Relaxed structures from a DFT study of the aqueous cleavage of the Si-O bond of Si(OH)2F-OSiH3 (a cluster model of SiO2) by NH2OH (by its O); 3 further explicit waters

They can include metastable forms and fragments. Learned potentials proposed many of the starting structures.

The reactants' complex (1 F, 14 H, 1 N, 7 O and 2 Si atoms, singlet), relaxed in B3LYP-D4 in a continuum of water:
25
pbc="F F F"
O -1.198 0.381 1.739
Si -0.129 -0.771 2.071
O 1.42 -0.313 2.17
F -0.481 -1.285 3.559
O -0.28 -2.057 1.088
Si -1.282 -2.966 0.148
O -1.372 1.639 -0.444
N -1.416 0.807 -1.561
O 1.07 -0.446 -1.845
O 2.421 0.978 0.07
O 0.846 3.084 -0.353
H -1.255 0.86 0.821
H 1.839 0.173 1.406
H -2.305 -2.097 -0.485
H -0.46 -3.615 -0.898
H -1.947 -3.997 0.979
H -2.185 0.124 -1.483
H -0.515 0.275 -1.686
H -1.584 1.358 -2.415
H 1.646 -0.012 -1.171
H 1.147 -1.396 -1.674
H 1.927 1.839 -0.051
H 3.366 1.187 0.018
H 0.742 3.683 0.402
H -0.016 2.569 -0.404

The products' complex (1 F, 14 H, 1 N, 7 O and 2 Si atoms, singlet), relaxed in B3LYP-D4 in a continuum of water:
25
pbc="F F F"
O -0.246 -1.98 1.446
Si 0.508 -0.583 1.944
O 2.172 -0.428 1.952
F 0.442 -1.014 3.596
O -2.369 1.416 0.474
Si -2.451 0.64 -0.98
O 0.532 -0.163 0.165
N 1.245 0.979 -0.182
O 0.49 -1.832 -2.045
O 1.508 0.585 -2.91
O -0.389 0.819 2.198
H -0.508 -2.565 2.17
H 2.587 -0.498 2.824
H -1.36 1.055 -1.896
H -3.748 1.043 -1.576
H -2.422 -0.837 -0.833
H -0.427 -2.036 -2.287
H 1.374 0.976 -1.232
H 0.739 1.832 0.104
H -1.63 1.2 1.1
H 2.169 0.974 0.282
H 0.426 -1.364 -1.182
H 1.107 -0.314 -2.821
H 0.87 1.096 -3.431
H -0.621 1.001 3.12

An intermediate (1 F, 14 H, 1 N, 7 O and 2 Si atoms, singlet), relaxed in B3LYP-D4 in a continuum of water:
25
pbc="F F F"
O -1.466 0.571 2.184
Si -0.476 -0.477 1.348
O 1.15 -0.185 1.238
F -0.262 -1.412 2.75
O -1.077 -1.786 0.497
Si -1.286 -3.385 0.842
O -0.87 0.578 -0.173
N -0.8 -0.026 -1.425
O 1.781 0.24 -2.398
O 2.248 1.9 -0.302
O -0.133 3.212 -0.339
H -1.891 1.249 1.639
H 1.469 0.52 0.637
H -2.266 -3.573 1.939
H -1.812 -4.021 -0.39
H -0.004 -4.031 1.211
H -1.456 0.446 -2.061
H -1.081 -1.017 -1.321
H 0.177 0.026 -1.83
H 2.295 -0.575 -2.287
H 2.104 0.848 -1.689
H 1.504 2.552 -0.29
H 3.042 2.373 -0.012
H -0.385 3.673 0.476
H -0.504 2.301 -0.246

An intermediate (1 F, 14 H, 1 N, 7 O and 2 Si atoms, singlet), relaxed in B3LYP-D4 in a continuum of water:
25
pbc="F F F"
O -2.237 1.374 1.119
Si -1.25 0.216 0.45
O -1.307 -0.114 -1.176
F -2.271 -1.064 0.883
O -0.127 1.657 0.04
Si -0.351 3.295 0.398
O 0.062 -0.351 1.341
N 0.135 -1.729 1.726
O 1.99 1.008 -1.106
O 0.386 -3.153 -0.594
O 1.7 -1.402 -2.198
H -3.053 1.051 1.526
H -1.806 -0.913 -1.399
H -0.417 3.5 1.858
H 0.861 3.945 -0.15
H -1.553 3.811 -0.283
H 2.715 0.96 -0.463
H -0.648 -1.908 2.364
H 0.981 -1.767 2.301
H 0.776 1.378 -0.439
H 1.909 0.087 -1.493
H 0.253 -2.686 0.288
H -0.507 -3.307 -0.937
H 1.226 -2.056 -1.617
H 2.533 -1.831 -2.441
